Relaxed structures: GaAs0.3125Sb0.6875/AlAs on In0.235Ga0.765As(110)

Each layer is strained to the substrate's lattice, and an alloy is one quasirandom cell.

Bulk GaAs0.3125Sb0.6875, strained in its (110) plane (5 As, 16 Ga and 11 Sb atoms), relaxed in r2SCAN+rVV10:
32
Lattice="8.136 0 0 0 11.506 0 0 0 8.6444" pbc="T T T"
Ga 4.081 0.052 1.083
As 2.035 4.309 1.121
As 6.105 4.283 1.105
Ga 8.126 5.636 1.093
Sb 2.029 10.032 1.111
Sb 6.108 10.032 1.117
Ga 8.121 0.112 1.205
Ga 4.085 5.681 1.177
Ga 1.943 2.917 3.145
Sb 4.074 1.487 3.224
As 8.115 1.508 3.221
Ga 6.177 2.981 3.231
As 4.091 7.068 3.226
Sb 8.124 7.091 3.238
Ga 2.142 8.517 3.236
Ga 6.004 8.547 3.231
Ga 0.006 0.141 5.276
Ga 4.158 5.742 5.296
Ga 4.062 0.09 5.406
Sb 2.033 4.272 5.385
As 6.097 4.276 5.37
Ga 8.038 5.695 5.406
Sb 2.032 10.038 5.358
Sb 6.105 10.054 5.362
Sb 4.083 1.491 7.587
Sb 8.125 1.469 7.58
Ga 6.101 3.071 7.564
Sb 4.089 7.088 7.569
Sb 8.118 7.087 7.581
Ga 2.024 8.634 7.553
Ga 6.115 8.672 7.569
Ga 2.038 3.013 7.683

Bulk AlAs, strained in its (110) plane (AlAs), relaxed in r2SCAN+rVV10:
{"group": "Imm2", "cell": {"a": 3.972, "b": 4.068, "c": 5.753}, "sites": [["Al", "2a", 0, 0, 0.2516], ["As", "2b", 0, 0.5, 0.4984]]}

A superlattice of the two layers (32 Al, 42 As, 32 Ga and 22 Sb atoms), relaxed in r2SCAN:
128
Lattice="8.136 0 0 0 11.506 0 0 0 33.1772" pbc="T T T"
Ga 4.075 0.109 0.974
Ga 8.133 5.69 0.979
As 2.034 4.314 1.058
As 6.106 4.305 1.101
Ga 4.076 5.725 1.116
Sb 2.03 10.061 1.097
Sb 6.105 10.058 1.052
Ga 8.126 0.159 1.153
Ga 1.944 2.96 3.113
Sb 4.08 1.517 3.156
As 8.112 1.545 3.183
Ga 6.177 3.031 3.233
As 4.094 7.106 3.18
Sb 8.124 7.127 3.159
Ga 2.144 8.562 3.226
Ga 6.004 8.603 3.192
Ga 0.006 0.175 5.234
Ga 4.061 0.126 5.35
Ga 8.04 5.747 5.348
Ga 4.156 5.784 5.257
Sb 2.031 10.072 5.348
Sb 6.105 10.086 5.339
Sb 2.031 4.313 5.352
As 6.098 4.325 5.357
Sb 4.082 1.524 7.541
Sb 8.124 1.503 7.535
Ga 6.101 3.105 7.539
Sb 4.087 7.131 7.531
Sb 8.12 7.129 7.54
Ga 2.025 8.681 7.549
Ga 2.036 3.048 7.65
Ga 6.115 8.711 7.552
Ga 4.084 0.096 9.696
As 2.033 4.349 9.729
As 6.104 4.323 9.717
Ga 8.124 5.675 9.701
Ga 8.119 0.152 9.802
Ga 4.083 5.716 9.777
Sb 2.03 10.074 9.752
Sb 6.107 10.067 9.753
Sb 4.074 1.535 11.841
As 8.115 1.558 11.806
Ga 1.942 2.971 11.763
Ga 6.177 3.03 11.846
As 4.09 7.1 11.826
Sb 8.125 7.118 11.861
Ga 2.142 8.548 11.876
Ga 6.004 8.576 11.874
Ga 0.004 0.166 13.829
Ga 4.154 5.795 13.902
Ga 4.06 0.121 14.012
Sb 2.031 4.313 14.019
As 6.099 4.327 13.986
Sb 2.029 10.071 13.996
Sb 6.105 10.084 14.008
Ga 8.04 5.76 14.062
Sb 8.116 1.436 16.135
Ga 6.1 3.06 16.132
Sb 4.089 1.449 16.238
Sb 4.09 7.17 16.152
Sb 8.114 7.17 16.248
Ga 2.029 8.731 16.248
Ga 2.034 2.983 16.277
Ga 6.107 8.776 16.285
As 2.034 4.305 18.345
As 6.102 4.291 18.287
Al 4.074 5.68 18.346
As 2.033 10.053 18.318
Al 8.13 11.44 18.336
Al 8.13 5.67 18.402
As 6.103 10.057 18.364
Al 4.074 11.431 18.389
As 0.003 1.413 20.3
As 4.065 1.415 20.331
Al 2.035 2.82 20.302
Al 6.101 2.815 20.266
As 0.002 7.169 20.337
As 4.067 7.166 20.306
Al 2.034 8.577 20.291
Al 6.103 8.566 20.312
As 2.034 4.285 22.285
As 6.102 4.282 22.261
Al 0 5.7 22.302
Al 4.068 5.703 22.288
As 2.035 10.04 22.276
As 6.102 10.041 22.285
Al 0 11.461 22.289
Al 4.069 11.458 22.304
As 0 1.414 24.277
As 4.069 1.416 24.278
Al 2.035 2.833 24.274
Al 6.102 2.835 24.263
As 0 7.161 24.278
As 4.069 7.159 24.276
Al 2.034 8.58 24.261
Al 6.103 8.58 24.266
As 2.035 10.043 26.241
As 6.103 10.044 26.241
As 2.034 4.286 26.263
As 6.103 4.285 26.261
Al 0 5.706 26.259
Al 4.069 5.709 26.27
Al 0 11.462 26.265
Al 4.069 11.459 26.252
As 4.069 1.403 28.236
Al 2.036 2.818 28.242
Al 6.102 2.821 28.249
As 0 7.176 28.229
Al 2.034 8.594 28.228
Al 6.103 8.594 28.224
As 0 1.402 28.266
As 4.069 7.173 28.257
As 2.034 4.289 30.21
As 6.103 4.287 30.229
Al 0.001 5.684 30.183
Al 4.068 5.692 30.233
As 2.035 10.047 30.218
As 6.103 10.047 30.211
Al 4.069 11.466 30.229
Al 0.001 11.47 30.278
Al 2.029 8.515 32.141
Al 6.108 8.501 32.118
As 4.067 1.494 32.156
Al 2.035 2.882 32.227
As 0.003 7.116 32.156
As 4.066 7.117 32.237
As 0.003 1.477 32.251
Al 6.103 2.876 32.252
